Relaxed structures from a DFT study of an ordered monolayer of the phosphonic acid C10H6F17O3P (R-PO(OH)2 → RPO3H* + ½ H2, R = 1H,1H,2H,2H-perfluorodecyl) on bare Ta(110)

They can include metastable forms, forms that only their symmetry keeps from distorting, and reference structures, such as a clean host or a free molecule. Many lattices were held, and may come from another functional. Learned potentials proposed many of the starting structures, and made any amorphous part.

A slab (20 C, 34 F, 10 H, 6 O, 2 P and 28 Ta atoms), relaxed in rev-vdW-DF2 with the first 14 atoms held:
100
Lattice="-9.5081 2.6893 0 -0.9508 -5.3786 0 0 0 42" pbc="T T F"
Ta -2.852 -4.034 1
Ta -9.508 -1.345 1
Ta -6.656 -1.345 1
Ta -3.803 -1.345 1
Ta -0.951 -1.345 1
Ta -7.606 1.345 1
Ta -4.754 1.345 1
Ta -7.606 -2.689 3.329
Ta -4.754 -2.689 3.329
Ta -1.902 -2.689 3.329
Ta -8.557 0 3.329
Ta -5.705 0 3.329
Ta -2.852 0 3.329
Ta 0 0 3.329
Ta -3.782 -1.342 5.648
Ta -7.621 1.345 5.633
Ta -2.844 -4.039 5.652
Ta -9.527 -1.341 5.653
Ta -6.652 -1.333 5.651
Ta -0.96 -1.341 5.668
Ta -4.751 1.329 5.665
Ta -7.597 -2.721 7.77
Ta -4.722 -2.686 7.784
Ta -8.583 -0.004 7.872
Ta -1.939 -2.688 8.019
Ta -10.426 -2.65 8.125
Ta -2.839 0.015 8.122
Ta -5.75 -0.037 8.154
O -1.776 -2.73 10.227
O -10.207 -2.417 10.249
O -3.012 0.021 10.231
O -5.609 -0.128 10.274
O -8.808 -0.201 10.443
H -7.963 -0.684 10.619
P -0.692 -3.668 10.764
H -3.309 -2.449 10.789
P -4.275 -0.499 10.94
O -4.186 -2.082 11.132
F -7.42 -1.903 12.33
H -5 -4.13 12.524
C -0.91 -3.691 12.559
C -4.268 0.17 12.617
H -1.967 -3.98 12.694
H -0.819 -2.656 12.925
H -2.239 -0.555 13.018
H -5.278 0.067 13.039
H -8.602 2.406 12.966
C -9.55 -1.955 13.389
C -8.102 -1.514 13.481
C -3.236 -0.559 13.492
F -7.985 -0.136 13.545
H -3.532 -1.611 13.63
H -9.965 -2.016 14.404
F -5.946 -1.937 14.384
F -3.461 -4.043 14.739
F -7.543 -3.438 14.733
C -7.275 -2.099 14.67
C -3.116 0.088 14.855
F -1.078 -1.056 15.296
F -4.362 0.292 15.396
C -2.286 -0.737 15.886
F -2.962 -1.898 16.12
C -7.546 -1.464 16.078
F -7.067 -0.193 16.075
F -8.9 -1.413 16.285
F -5.674 -2.713 16.88
F -1.97 -4.485 17.089
C -6.894 -2.252 17.274
C -2.002 -0.042 17.265
F -7.7 -3.311 17.57
F -3.139 0.582 17.675
F -0.547 -1.816 17.907
F -5.692 -0.486 18.32
C -1.549 -1.028 18.398
C -6.691 -1.383 18.566
F -2.611 -1.818 18.734
F -7.853 -0.71 18.813
F -10.237 -2.51 19.449
F -5.218 -2.986 19.531
C -1.033 -0.297 19.696
C -6.297 -2.209 19.842
F -2.809 -4.623 19.965
F -7.339 -3.019 20.187
F -9.819 0.323 20.627
F -4.838 -0.568 20.803
C -0.986 -1.226 20.961
C -5.933 -1.33 21.089
F -2.263 -1.555 21.311
F -6.983 -0.505 21.372
F -8.491 2.312 21.953
F -4.613 -3.028 22.179
C -0.304 -0.582 22.214
C -5.609 -2.138 22.391
F -1.852 -4.759 22.472
F -6.697 -2.799 22.837
F -5.213 -1.26 23.34
F -9.335 0.035 23.333
C -0.388 -1.438 23.522
F -1.666 -1.6 23.923
F -9.215 1.898 24.493

A slab (20 C, 34 F, 10 H, 6 O, 2 P and 28 Ta atoms), relaxed in rev-vdW-DF2 with the first 14 atoms held:
100
Lattice="-9.5081 2.6893 0 -0.9508 -5.3786 0 0 0 42" pbc="T T F"
Ta -2.852 -4.034 1
Ta -9.508 -1.345 1
Ta -6.656 -1.345 1
Ta -3.803 -1.345 1
Ta -0.951 -1.345 1
Ta -7.606 1.345 1
Ta -4.754 1.345 1
Ta -7.606 -2.689 3.329
Ta -4.754 -2.689 3.329
Ta -1.902 -2.689 3.329
Ta -8.557 0 3.329
Ta -5.705 0 3.329
Ta -2.852 0 3.329
Ta 0 0 3.329
Ta -3.821 -1.345 5.638
Ta -0.929 -1.339 5.606
Ta -5.729 -4.018 5.707
Ta -2.849 -4.04 5.669
Ta -9.496 -1.361 5.66
Ta -6.666 -1.323 5.654
Ta -7.605 1.325 5.657
Ta -7.595 -2.702 7.803
Ta -1.866 -2.631 7.828
Ta -4.753 -2.615 7.911
Ta -2.894 -0.012 7.881
Ta -9.481 2.598 7.988
Ta -8.612 -0.034 8.078
Ta -5.7 -0.023 8.185
O -3.162 -3.729 9.426
O -1.23 -5.22 10.187
O -8.528 0.033 10.277
O -5.947 0.149 10.315
P -2.243 -4.15 10.629
H -9.177 -2.797 10.678
H -0.559 -2.755 10.848
O -8.261 -3.157 10.898
P -7.255 0.624 10.943
O -1.489 -2.909 11.242
H -3.04 -0.131 11.433
C -2.354 0.583 11.925
H -3.903 -3.964 12.335
H -0.868 -0.872 12.543
H -6.968 -1.88 12.58
C -7.333 0.288 12.714
C -1.499 -0.095 13
H -8.408 0.355 12.957
C -6.742 -1.028 13.24
H -6.856 1.139 13.223
H -5.649 -0.943 13.328
H -1.793 -4.742 13.496
F -3.214 -1.686 13.524
C -2.337 -0.76 14.074
F -0.881 -2.581 14.423
F -8.553 -1.996 14.444
C -7.352 -1.322 14.611
F -3.112 0.171 14.723
F -6.138 -3.332 14.904
C -1.428 -1.513 15.102
F -7.636 -0.148 15.276
F -0.416 -0.662 15.445
C -6.443 -2.159 15.557
F -5.292 -1.441 15.725
F -3.032 -2.977 16.034
C -2.095 -2.054 16.408
F -8.137 -3.274 16.799
F -10.086 -1.149 16.791
C -7.033 -2.495 16.975
F -2.701 -1.011 17.04
F -4.637 1.021 17.336
C -1.1 -2.742 17.414
F -7.394 -1.321 17.571
F -9.606 0.822 17.705
C -6.042 -3.227 17.95
F -4.994 -2.384 18.186
F -2.748 -4.099 18.462
C -1.756 -3.208 18.763
F -6.762 0.911 19.125
F -9.818 -2.364 19.168
C -6.669 -3.619 19.342
F -2.29 -2.119 19.384
F -4.202 -0.04 19.739
C -0.765 -3.91 19.76
F -7.126 -2.478 19.936
F -9.221 -0.388 20.003
C -4.717 1.073 20.338
F -4.659 -3.423 20.604
F -1.49 0.217 20.905
C -1.402 -4.305 21.135
F -6.362 -0.231 21.49
F -8.581 1.861 21.626
C -5.342 0.647 21.711
F -1.861 -3.184 21.76
C -9.95 -2.338 22.136
F -3.801 -1.149 22.177
F -6.778 -3.622 22.342
F -8.88 -1.571 22.431
C -4.352 -0.039 22.712
F -3.37 0.811 23.08
F -1.129 -5.272 23.274
F -5.052 -0.394 23.813

A slab (20 C, 34 F, 10 H, 6 O, 2 P and 28 Ta atoms), relaxed in rev-vdW-DF2 with the first 14 atoms held:
100
Lattice="-9.5081 2.6893 0 -0.9508 -5.3786 0 0 0 42" pbc="T T F"
Ta -2.852 -4.034 1
Ta -9.508 -1.345 1
Ta -6.656 -1.345 1
Ta -3.803 -1.345 1
Ta -0.951 -1.345 1
Ta -7.606 1.345 1
Ta -4.754 1.345 1
Ta -7.606 -2.689 3.329
Ta -4.754 -2.689 3.329
Ta -1.902 -2.689 3.329
Ta -8.557 0 3.329
Ta -5.705 0 3.329
Ta -2.852 0 3.329
Ta 0 0 3.329
Ta -5.683 -4.029 5.612
Ta -9.53 -1.34 5.638
Ta -3.784 -1.338 5.636
Ta -0.958 -1.346 5.638
Ta -2.854 -4.029 5.696
Ta -6.667 -1.368 5.674
Ta -7.607 1.351 5.697
Ta -4.739 -2.674 7.829
Ta -5.651 -0.025 7.798
Ta -0.011 -0.021 7.808
Ta -8.622 -0.015 7.904
Ta -7.63 -2.713 8.088
Ta -1.877 -2.626 8.116
Ta -2.9 -0.033 8.118
O -7.074 -0.196 9.554
O -2.251 -3.031 10.154
O -7.353 -3.213 10.329
O -2.98 0.347 10.335
O -4.731 -2.598 10.352
H -5.696 -2.884 10.483
P -3.528 -3.604 10.759
P -6.741 0.723 10.763
H -4.674 -0.031 11.029
H -8.942 1.198 11.439
O -5.518 0.091 11.56
H -8.433 -0.437 11.906
C -8.124 0.624 11.911
C -3.281 -3.439 12.532
H -2.733 -2.486 12.627
H -2.591 -4.24 12.844
H -5.294 -2.721 13.016
H -8.495 -3.205 13.35
C -7.817 1.106 13.334
C -4.531 -3.414 13.413
H -4.034 0.967 13.506
F -0.556 -0.949 13.831
H -6.979 0.537 13.767
F -9.49 -0.374 14.183
C -9.024 0.927 14.249
F -3.611 -1.644 14.706
C -4.134 -2.926 14.791
F -3.144 -3.736 15.305
F -6.08 -1.785 15.531
F -5.126 1.377 15.641
C -8.682 1.255 15.741
C -5.305 -2.881 15.816
F -9.141 -2.844 15.754
F -7.681 0.394 16.11
F -1.354 -0.747 16.431
F -0.744 -2.853 16.805
C -0.321 -1.557 16.804
C -4.836 -2.839 17.306
F -3.747 -2.023 17.4
F -4.476 -4.111 17.649
F -7.144 -2.759 17.924
F -9.985 -2.522 18.226
C -5.913 -2.323 18.322
F -5.903 -0.959 18.31
C -9.401 1.543 18.264
F -8.33 0.783 18.647
F -2.003 -0.418 19.111
F -1.501 -2.571 19.331
C -0.998 -1.305 19.37
C -5.641 -2.843 19.777
F -5.122 1.245 19.84
F -4.297 -2.809 20.004
F -7.576 -1.622 20.455
F -10.036 -2.688 20.809
C -0.455 -1.043 20.828
C -6.35 -2.02 20.907
F -5.597 -0.917 21.174
F -9.304 0.526 21.244
F -2.949 -4.801 21.638
F -2.62 -1.556 21.713
C -1.571 -0.697 21.867
F -6.628 1.691 22.098
C -6.539 -2.818 22.242
F -5.398 -3.525 22.504
F -7.829 -1.044 23.212
C -1.116 -0.777 23.361
C -6.835 -1.92 23.488
F -9.503 2.645 23.558
F -0.881 -2.053 23.731
F -5.735 -1.234 23.866
F -2.105 -0.277 24.136
F -7.223 -2.71 24.513

A slab (10 C, 17 F, 5 H, 3 O, 1 P and 16 Ta atoms), relaxed in rev-vdW-DF2 with the first 8 atoms held:
52
Lattice="-5.7048 0 0 -0.9508 -5.3786 0 0 0 42" pbc="T T F"
Ta -5.705 -4.034 1
Ta -2.852 -4.034 1
Ta -3.803 -1.345 1
Ta -0.951 -1.345 1
Ta -4.754 -2.689 3.329
Ta -1.902 -2.689 3.329
Ta -2.852 0 3.329
Ta 0 0 3.329
Ta -5.696 -4.031 5.636
Ta -2.85 -4.033 5.641
Ta -0.96 -1.351 5.648
Ta -3.81 -1.348 5.712
Ta -6.618 -5.351 7.776
Ta -1.954 -2.729 7.821
Ta -3.759 -5.305 8.143
Ta -4.824 -2.773 8.179
O -4.616 -2.335 10.222
O -2.962 -0.35 10.17
H -6.334 -4.617 10.257
O -6.346 -5.367 10.937
P -4.177 -1.003 10.859
H -2.785 -1.9 12.521
C -3.731 -1.331 12.572
H -3.89 -4.69 12.905
H -4.491 -1.996 13.007
F -6.13 -3.732 13.189
C -3.512 -0.084 13.446
C -5.75 -4.812 13.966
F -0.154 -0.323 13.966
H -2.905 -0.381 14.314
F -1.705 -2.732 15.304
C -5.593 -4.288 15.43
F -4.622 -3.315 15.416
C -1.174 -3.703 16.11
F -5.154 -5.331 16.198
F -2.084 -4.714 16.233
F -5.93 -1.899 17.322
C -0.91 -3.06 17.526
F -2.981 -1.897 17.61
F -5.845 -3.906 18.269
C -2.207 -2.747 18.35
F -2.893 -3.908 18.553
F -1.064 -1.069 19.642
C -1.943 -2.105 19.764
F -3.711 -0.498 19.751
F -4.184 -2.546 20.476
C -3.236 -1.561 20.461
F -1.391 -3.062 20.566
C -3.041 -1.075 21.935
F -2.091 -0.115 22.003
F -4.215 -0.556 22.364
F -2.697 -2.095 22.747

A slab (16 Ta atoms), relaxed in rev-vdW-DF2 with the first 8 atoms held:
16
Lattice="-5.7048 0 0 -0.9508 -5.3786 0 0 0 42" pbc="T T F"
Ta -5.705 -4.034 1
Ta -2.852 -4.034 1
Ta -3.803 -1.345 1
Ta -0.951 -1.345 1
Ta -4.754 -2.689 3.329
Ta -1.902 -2.689 3.329
Ta -2.852 0 3.329
Ta 0 0 3.329
Ta -5.705 -4.034 5.666
Ta -2.853 -4.034 5.666
Ta -3.803 -1.344 5.666
Ta -0.951 -1.345 5.666
Ta -0.952 -5.378 7.892
Ta -4.754 -2.689 7.891
Ta -1.901 -2.689 7.893
Ta -2.854 -0.002 7.893

A slab (10 C, 17 F, 5 H, 3 O, 1 P and 16 Ta atoms), relaxed in rev-vdW-DF2 with the first 8 atoms held:
52
Lattice="5.7048 0 0 -1.9016 5.3786 0 0 0 42" pbc="T T F"
Ta 0.951 1.345 1
Ta 3.803 1.345 1
Ta 0 4.034 1
Ta 2.852 4.034 1
Ta 0 0 3.329
Ta 2.852 0 3.329
Ta -0.951 2.689 3.329
Ta 1.902 2.689 3.329
Ta 0.942 1.334 5.632
Ta -0.008 4.032 5.62
Ta 2.859 4.04 5.648
Ta 3.794 1.35 5.738
Ta 1.944 2.604 7.787
Ta 0.011 0.003 7.926
Ta 0.87 5.276 7.958
Ta -0.874 2.86 8.142
O 4.224 0.053 9.657
O 4.615 2.53 10.279
P 4.188 1.15 10.76
H 1.927 1.902 11.002
H 2.104 0.172 11.247
C 2.543 1.148 11.522
O 5.231 0.673 11.884
H 3.414 5.074 11.918
C 2.479 1.301 13.046
F 1.942 3.624 12.952
F 4.074 3.094 13.228
H 1.452 1.069 13.376
H 3.16 0.601 13.546
C 2.784 2.69 13.549
F 3.037 5.159 15.019
C 2.605 2.808 15.095
F 1.26 2.803 15.351
F 3.154 1.695 15.666
C 3.258 4.048 15.788
F -1.101 3.846 15.862
F 1.471 4.881 17.129
C 2.696 4.295 17.237
F 0.203 0.898 17.392
F 2.547 3.086 17.849
C 3.623 5.191 18.132
F -0.977 4.465 18.469
F 3.849 1.188 19.126
C 4.84 0.308 19.453
F 0.757 2.027 19.793
F 2.381 4.608 20.078
C 0.104 1.025 20.454
F 1.023 0.132 20.921
F 4.254 2.643 21.333
C 5.107 1.662 21.7
F 4.427 0.724 22.395
F 0.355 2.195 22.496

A slab (10 C, 17 F, 5 H, 3 O, 1 P and 16 Ta atoms), relaxed in rev-vdW-DF2 with the first 8 atoms held:
52
Lattice="5.7048 0 0 -1.9016 5.3786 0 0 0 42" pbc="T T F"
Ta 0.951 1.345 1
Ta 3.803 1.345 1
Ta 0 4.034 1
Ta 2.852 4.034 1
Ta 0 0 3.329
Ta 2.852 0 3.329
Ta -0.951 2.689 3.329
Ta 1.902 2.689 3.329
Ta 3.802 1.337 5.629
Ta 0.004 4.04 5.627
Ta 0.951 1.346 5.725
Ta 2.853 4.031 5.655
Ta 2.863 0 7.803
Ta 4.735 2.705 7.768
Ta 1.944 2.765 8.183
Ta 3.753 5.315 8.162
O 0.244 0.282 10.187
O 1.651 2.436 10.232
H 4.415 2.589 10.617
P 0.627 1.554 10.966
O -0.68 2.374 11.376
H 2.284 0.567 12.295
C 1.323 1.052 12.542
H 3.901 4.626 12.655
H 1.541 1.955 13.135
C 0.395 0.092 13.297
H 5.187 0.617 13.623
F 0.226 4.069 14.174
C -0.827 4.903 14.529
F 3.303 3.13 14.618
F 1.608 0.538 15.294
C 3.9 4.079 15.418
F 2.929 4.936 15.855
F -0.656 2.155 16.211
C -1.177 3.338 16.653
F 2.269 2.795 17.237
F -0.168 4.087 17.175
C 3.485 3.064 17.797
F 3.447 0.718 18.119
F 3.399 4.2 18.547
C 3.84 1.865 18.742
F -0.516 1.826 18.939
F 1.872 2.462 19.97
C 3.132 1.965 20.145
F 0.229 5.177 20.227
F 4.24 0.004 20.921
C 3.01 0.6 20.895
F 3.846 2.828 20.926
C 2.503 0.7 22.37
F 1.322 1.358 22.426
F 0.425 4.825 22.845
F 3.399 1.336 23.153

A slab (10 C, 17 F, 5 H, 3 O, 1 P and 16 Ta atoms), relaxed in rev-vdW-DF2 with the first 8 atoms held:
52
Lattice="-5.7048 0 0 -0.9508 -5.3786 0 0 0 42" pbc="T T F"
Ta -5.705 -4.034 1
Ta -2.852 -4.034 1
Ta -3.803 -1.345 1
Ta -0.951 -1.345 1
Ta -4.754 -2.689 3.329
Ta -1.902 -2.689 3.329
Ta -2.852 0 3.329
Ta 0 0 3.329
Ta -5.707 -4.035 5.646
Ta -2.86 -4.04 5.641
Ta -3.81 -1.345 5.698
Ta -0.947 -1.334 5.65
Ta -1.958 -2.687 7.773
Ta -0.952 -5.317 7.893
Ta -3.811 -5.343 8.126
Ta -4.801 -2.764 8.131
O -4.621 -2.448 10.243
O -3.1 -0.299 10.262
O -5.611 -0.072 10.426
H -0.806 -0.487 10.498
P -4.341 -1.04 10.766
H -5.673 -4.337 12.562
C -4.287 -1.125 12.564
H -5.1 -1.811 12.851
H -3.345 -1.62 12.851
C -5.39 -5.136 13.268
F -1.042 -0.123 13.7
H -4.452 -4.84 13.756
C -6.476 -5.24 14.318
F -1.55 -3.002 14.458
C -0.957 -3.982 15.217
F -5.267 -0.925 15.156
F -5.42 -3.552 15.591
F -2.912 -4.947 16.182
C -1.791 -4.237 16.521
F -3.115 -2.258 16.513
C -2.242 -2.952 17.299
F -1.017 -4.987 17.353
F -1.137 -2.184 17.53
F -4.039 -4.026 18.443
C -2.93 -3.262 18.681
F -4.156 -1.211 18.703
F -2.056 -3.967 19.451
C -3.381 -2.002 19.497
F -2.269 -1.301 19.872
F -5.456 -2.763 20.378
C -4.219 -2.353 20.777
F -4.941 -0.094 21.135
F -3.617 -3.363 21.471
C -4.428 -1.168 21.775
F -3.268 -0.821 22.37
F -5.302 -1.563 22.728

A slab (10 C, 17 F, 5 H, 3 O, 1 P and 20 Ta atoms), relaxed in rev-vdW-DF2 with the first 10 atoms held:
56
Lattice="-6.6556 2.6893 0 -0.9508 -5.3786 0 0 0 42" pbc="T T F"
Ta -2.852 -4.034 1
Ta -6.656 -1.345 1
Ta -3.803 -1.345 1
Ta -0.951 -1.345 1
Ta -4.754 1.345 1
Ta -4.754 -2.689 3.329
Ta -1.902 -2.689 3.329
Ta -5.705 0 3.329
Ta -2.852 0 3.329
Ta 0 0 3.329
Ta -6.658 -1.354 5.632
Ta -3.785 -1.324 5.63
Ta -2.857 -4.043 5.683
Ta -0.949 -1.349 5.661
Ta -4.745 1.341 5.665
Ta -4.691 -2.638 7.847
Ta -0.992 -5.352 7.918
Ta -1.907 -2.697 7.902
Ta -5.733 -0.026 7.875
Ta -2.798 -0.065 8.131
O -5.205 1.711 9.355
O -3.338 0.243 10.237
P -4.363 1.299 10.632
H -4.038 -2.314 10.681
O -4.695 -2.772 11.282
H -6.069 -0.124 11.304
H -0.336 -0.401 11.598
C -5.519 0.673 11.843
F -1.748 -2.38 12.409
C -6.485 1.726 12.402
H -4.938 0.19 12.643
H -6.901 -2.933 13.044
C -0.902 -1.655 13.226
F -2.245 0.31 13.239
F -3.892 -1.678 13.89
C -1.757 -0.663 14.077
F -6.984 0.127 14.099
C -2.974 -1.301 14.835
F -0.913 -0.067 14.973
F -4.238 0.685 15.137
F -2.553 -2.413 15.502
F -5.66 -1.745 15.843
C -3.702 -0.351 15.857
C -4.829 -1.073 16.693
F -2.803 0.159 16.743
F -6.222 0.875 16.802
F -1.135 -3.934 17.383
F -4.221 -1.976 17.516
C -5.698 -0.113 17.583
C -6.891 -0.821 18.315
F -4.884 0.455 18.523
F -1.396 -1.443 18.749
F -6.431 -1.904 19.008
C -1.006 -2.601 19.33
F -2.107 -3.267 19.745
F -6.895 0.371 20.403

A slab (10 C, 17 F, 5 H, 3 O, 1 P and 20 Ta atoms), relaxed in rev-vdW-DF2 with the first 10 atoms held:
56
Lattice="-6.6556 2.6893 0 -0.9508 -5.3786 0 0 0 42" pbc="T T F"
Ta -2.852 -4.034 1
Ta -6.656 -1.345 1
Ta -3.803 -1.345 1
Ta -0.951 -1.345 1
Ta -4.754 1.345 1
Ta -4.754 -2.689 3.329
Ta -1.902 -2.689 3.329
Ta -5.705 0 3.329
Ta -2.852 0 3.329
Ta 0 0 3.329
Ta -6.65 -1.346 5.638
Ta -3.806 -1.335 5.636
Ta -2.86 -4.037 5.656
Ta -0.949 -1.343 5.652
Ta -4.75 1.339 5.693
Ta -7.581 -2.638 7.835
Ta -1.899 -2.717 7.855
Ta -2.841 -0.074 7.895
Ta -4.725 -2.628 8.085
Ta -5.732 -0.042 8.131
O -4.934 -2.92 10.164
O -5.427 0.293 10.198
H -2.099 0.624 10.281
O -2.946 0.138 10.542
P -4.24 1.072 10.766
H -6.346 -2.15 12.072
F -0.575 -1.616 12.273
C -4.426 1.322 12.545
F -1.935 -4.885 12.834
H -4.368 -3.813 12.915
C -6.335 -2.896 12.887
H -4.72 0.373 13.015
C -0.183 -0.6 13.111
H -5.989 -2.369 13.791
F -2.252 -2.591 14.133
F -2.816 -0.472 14.464
C -0.5 -1.043 14.579
C -1.98 -1.475 14.87
F -6.335 0.585 14.882
F -0.177 -0.003 15.411
F -3.961 -3.452 15.924
F -4.646 -1.354 16.142
C -2.304 -1.784 16.379
C -3.776 -2.293 16.624
F -1.438 -2.736 16.828
F -2.12 -0.64 17.099
F -4.985 1.314 17.61
F -6.43 -1.935 18.017
C -4.129 -2.575 18.13
C -5.626 -2.976 18.376
F -3.329 -3.587 18.577
F -3.876 -1.454 18.865
C -5.985 -3.333 19.858
F -6.35 1.731 19.902
F -4.323 0.986 20.297
F -5.761 -2.281 20.673

A slab (10 C, 17 F, 5 H, 3 O, 1 P and 20 Ta atoms), relaxed in rev-vdW-DF2 with the first 10 atoms held:
56
Lattice="-6.6556 2.6893 0 -0.9508 -5.3786 0 0 0 42" pbc="T T F"
Ta -2.852 -4.034 1
Ta -6.656 -1.345 1
Ta -3.803 -1.345 1
Ta -0.951 -1.345 1
Ta -4.754 1.345 1
Ta -4.754 -2.689 3.329
Ta -1.902 -2.689 3.329
Ta -5.705 0 3.329
Ta -2.852 0 3.329
Ta 0 0 3.329
Ta -2.85 -4.025 5.632
Ta -4.773 1.323 5.63
Ta -6.651 -1.338 5.684
Ta -3.812 -1.341 5.665
Ta -0.952 -1.341 5.663
Ta -4.818 -2.743 7.844
Ta -7.601 -2.685 7.908
Ta -1.86 -2.717 7.918
Ta -2.824 0.025 7.876
Ta -5.759 0.064 8.133
O -3.346 -1.702 9.355
O -5.243 -0.269 10.234
H -5.457 -3.099 10.633
P -4.208 -1.317 10.627
O -4.815 -2.64 11.253
H -2.609 0.192 11.361
H -1.479 -2.142 11.557
C -3.09 -0.672 11.861
C -2.035 -1.659 12.38
F -0.237 -0.09 12.439
H -3.705 -0.272 12.682
H -2.501 -2.447 12.994
C -1.039 -0.892 13.233
F -6.23 -0.078 13.304
F -5.565 -3.487 13.889
F -1.712 -0.049 14.098
C -6.77 0.897 14.105
C -5.592 1.66 14.82
F -0.908 -2.401 15.04
F -7.001 -2.519 15.269
F -4.477 -0.304 15.491
F -3.667 -3.634 15.817
C -4.934 0.878 16.009
C -4.694 -3.755 16.708
F -5.865 0.626 16.976
F -5.108 -2.51 17.071
F -0.987 0.364 17.429
F -3.424 -0.447 17.9
C -3.226 0.897 18.013
F -2.348 -2.932 18.09
C -2.656 -4.247 18.295
F -3.954 1.351 19.074
C -2.194 -4.615 19.742
F -0.843 -4.58 19.784
F -1.658 -0.482 20.071
F -2.677 -3.735 20.643

A slab (10 C, 17 F, 5 H, 3 O, 1 P and 20 Ta atoms), relaxed in rev-vdW-DF2 with the first 10 atoms held:
56
Lattice="-6.6556 2.6893 0 -0.9508 -5.3786 0 0 0 42" pbc="T T F"
Ta -2.852 -4.034 1
Ta -6.656 -1.345 1
Ta -3.803 -1.345 1
Ta -0.951 -1.345 1
Ta -4.754 1.345 1
Ta -4.754 -2.689 3.329
Ta -1.902 -2.689 3.329
Ta -5.705 0 3.329
Ta -2.852 0 3.329
Ta 0 0 3.329
Ta -2.855 -4.024 5.639
Ta -6.653 -1.342 5.647
Ta -4.747 1.348 5.638
Ta -3.798 -1.351 5.696
Ta -0.96 -1.349 5.654
Ta -5.667 0.05 7.825
Ta -6.655 2.665 7.842
Ta -1.889 -2.765 7.926
Ta -4.773 -2.727 8.142
Ta -2.817 0.064 8.096
O -4.477 -2.383 10.227
O -2.989 -0.229 10.191
H -1.107 -2.099 10.258
O -1.982 -2.58 10.415
P -3.256 -1.63 10.748
C -3.398 -1.464 12.536
H -1.892 0.144 12.491
H -4.38 -0.984 12.687
F -0.452 -2.065 12.777
H -3.467 -2.464 12.991
C -2.305 -0.597 13.198
F -6.927 -2.581 13.722
C -1.162 -1.413 13.768
H -2.748 -0.041 14.036
F -1.659 -2.394 14.608
C -0.138 -0.563 14.595
F -5.398 0.226 14.932
F -1.791 -5.027 15.329
F -4.582 -3.382 15.338
C -5.907 1.312 15.592
C -5.645 -3.262 16.198
F -5.98 -1.948 16.302
F -6.7 0.888 16.619
F -3.418 -2.15 17.406
F -2.883 -4.289 17.597
C -4.259 1.627 17.625
F -4.32 0.266 17.664
C -3.742 -3.322 18.027
F -6.097 -3.245 18.527
F -1.424 -2.032 19.336
C -3.548 -3.131 19.565
F -1.397 -4.169 19.864
C -2.059 -3.005 20.031
F -4.191 -1.992 19.951
F -3.143 1.173 20.21
F -2.045 -2.684 21.342
